Relaxed structures: Cmme Pb2OClF(010) on Fd-3m Ge(110)

2 cells of Pb2OClF(010) on 3 of Ge(110), with [001] along [001]; the film is strained by +4.8% and −1.3% in the plane and −1.1% along its normal. The learned potential PET-MAD placed the film on the substrate, for up to three pairs of terminations. DFT then relaxed up to 6 Å on each side of the interface, with the rest of the substrate held and the rest of the film rigid, and the same atoms of each slab alone.

The interface (12 Cl, 12 F, 66 Ge, 6 H, 12 O and 24 Pb atoms), relaxed in r2SCAN+rVV10:
132
Lattice="0 5.658 0 -12.0024 0 0 0 0 53.76" pbc="T T F"
H -10.001 5.136 6.55
H -6 5.136 6.55
H -1.999 5.136 6.55
H -11.991 1.942 6.553
H -7.991 1.942 6.553
H -3.99 1.942 6.553
Ge -11.999 2.852 7.795
Ge -7.998 2.852 7.795
Ge -3.997 2.852 7.795
Ge -9.998 4.229 7.795
Ge -5.997 4.229 7.795
Ge -1.997 4.229 7.795
Ge -9.998 0.001 9.767
Ge -5.998 0.001 9.767
Ge -1.997 0.001 9.767
Ge -11.998 1.418 9.766
Ge -7.998 1.418 9.766
Ge -3.997 1.418 9.766
Ge -12.001 2.829 11.769
Ge -8 2.829 11.769
Ge -3.999 2.829 11.769
Ge -9.999 4.246 11.769
Ge -5.999 4.246 11.769
Ge -1.998 4.246 11.769
Ge -10.002 0 13.77
Ge -6.001 0 13.77
Ge -2 0 13.77
Ge -8.002 1.415 13.77
Ge -4.001 1.415 13.77
Ge 0 1.415 13.77
Ge -8.002 2.829 15.77
Ge -4.001 2.829 15.77
Ge 0 2.829 15.77
Ge -10.002 4.244 15.77
Ge -6.001 4.244 15.77
Ge -2 4.244 15.77
Ge -10.002 0 17.77
Ge -6.001 0 17.77
Ge -2 0 17.77
Ge -8.002 1.415 17.77
Ge -4.001 1.415 17.77
Ge 0 1.415 17.77
Ge -8.002 2.829 19.771
Ge -4.001 2.829 19.771
Ge 0 2.829 19.771
Ge -10.002 4.244 19.771
Ge -6.001 4.244 19.771
Ge -2 4.244 19.771
Ge -10.002 0 21.771
Ge -6.001 0 21.771
Ge -2 0 21.771
Ge -8.002 1.415 21.771
Ge -4.001 1.415 21.771
Ge 0 1.415 21.771
Ge -6.001 4.208 23.74
Ge -8.022 2.814 23.79
Ge -3.981 2.814 23.791
Ge -0.001 2.847 23.759
Ge -10 4.267 23.809
Ge -2.005 4.269 23.808
Ge -5.999 0.064 25.639
Ge -0.001 1.375 25.699
Ge -8.024 1.44 25.846
Ge -3.981 1.452 25.855
Ge -9.994 5.61 25.888
Ge -2.013 5.616 25.886
Ge -0.004 3.008 27.531
Ge -5.995 4.067 27.457
Ge -8.05 2.791 27.913
Ge -3.956 2.773 27.951
Ge -9.97 4.353 28.048
Ge -2.043 4.35 28.033
Cl -6.019 0.152 29.098
Cl -0.011 1.315 29.198
Pb -9.003 0.596 30.717
Pb -3.032 0.589 30.711
Pb -0.017 3.944 30.812
Pb -6.019 3.511 30.879
F -10.527 2.316 31.982
F -1.511 2.311 31.976
O -7.533 4.892 31.987
O -4.505 4.886 31.987
O -10.498 5.156 32.102
O -1.536 5.151 32.106
F -7.576 2.06 32.176
F -4.458 2.054 32.166
Pb -6.016 0.458 33.309
Pb -0.018 0.754 33.324
Pb -9.062 3.792 33.336
Pb -2.974 3.788 33.334
Cl -9.02 0.627 35.145
Cl -3.019 0.627 35.145
Cl -6.017 3.756 35.149
Cl -0.015 3.756 35.149
Pb -6.017 0.614 36.955
Pb -0.016 0.614 36.955
Pb -9.018 3.767 36.954
Pb -3.017 3.767 36.954
F -10.516 2.19 38.225
F -7.521 2.19 38.231
F -4.514 2.19 38.225
F -1.52 2.19 38.231
O -10.517 5.022 38.23
O -7.519 5.019 38.226
O -4.515 5.022 38.23
O -1.518 5.019 38.226
Pb -9.017 0.614 39.503
Pb -3.016 0.614 39.503
Pb -6.017 3.769 39.501
Pb -0.016 3.769 39.501
Cl -6.019 0.627 41.307
Cl -0.018 0.627 41.307
Cl -9.017 3.756 41.311
Cl -3.016 3.756 41.311
Pb -9.022 0.668 43.12
Pb -3.021 0.668 43.12
Pb -6.022 3.824 43.188
Pb -0.02 3.824 43.188
F -10.434 2.265 44.421
F -7.606 2.265 44.411
F -4.433 2.265 44.421
F -1.605 2.265 44.411
O -10.498 5.097 44.424
O -7.547 5.098 44.429
O -4.497 5.097 44.424
O -1.546 5.098 44.429
Pb -6.021 0.58 45.747
Pb -0.02 0.58 45.747
Pb -9.023 3.771 45.68
Pb -3.022 3.771 45.68
Cl -6.023 3.808 47.133
Cl -0.022 3.808 47.133

The strained slab of Cmme Pb2OClF(010) alone (12 Cl, 12 F, 12 O and 24 Pb atoms), relaxed in r2SCAN+rVV10:
60
Lattice="0 5.658 0 -12.0024 0 0 0 0 32" pbc="T T F"
Cl -6.021 0.575 7.161
Cl -0.02 0.576 7.16
Pb -6.02 3.804 8.509
Pb -0.019 3.805 8.509
Pb -9.021 0.61 8.568
Pb -3.019 0.61 8.569
F -10.418 2.116 9.827
F -7.624 2.116 9.826
F -4.417 2.117 9.827
F -1.623 2.116 9.826
O -10.493 4.936 9.819
O -7.548 4.936 9.819
O -4.492 4.935 9.819
O -1.547 4.936 9.819
Pb -6.021 0.557 11.048
Pb -0.019 0.557 11.048
Pb -9.021 3.715 11.129
Pb -3.02 3.715 11.129
Cl -9.018 0.627 12.914
Cl -3.017 0.627 12.914
Cl -6.015 3.756 12.918
Cl -0.014 3.756 12.918
Pb -6.015 0.614 14.724
Pb -0.014 0.614 14.724
Pb -9.017 3.767 14.723
Pb -3.015 3.767 14.723
F -10.514 2.19 15.994
F -7.519 2.19 16.001
F -4.513 2.19 15.994
F -1.518 2.19 16.001
O -10.515 5.022 16
O -7.517 5.019 15.995
O -4.514 5.022 16
O -1.516 5.019 15.995
Pb -9.015 0.614 17.272
Pb -3.014 0.614 17.272
Pb -6.016 3.769 17.27
Pb -0.014 3.769 17.27
Cl -6.018 0.627 19.076
Cl -0.017 0.627 19.076
Cl -9.016 3.756 19.08
Cl -3.015 3.756 19.08
Pb -9.021 0.668 20.89
Pb -3.019 0.668 20.89
Pb -6.02 3.824 20.957
Pb -0.019 3.824 20.957
F -10.433 2.265 22.19
F -7.605 2.265 22.18
F -4.431 2.265 22.19
F -1.603 2.265 22.18
O -10.497 5.097 22.194
O -7.546 5.098 22.199
O -4.496 5.097 22.194
O -1.544 5.098 22.199
Pb -9.021 3.771 23.449
Pb -3.02 3.771 23.449
Pb -6.019 0.58 23.516
Pb -0.018 0.58 23.516
Cl -6.022 3.808 24.902
Cl -0.02 3.808 24.902
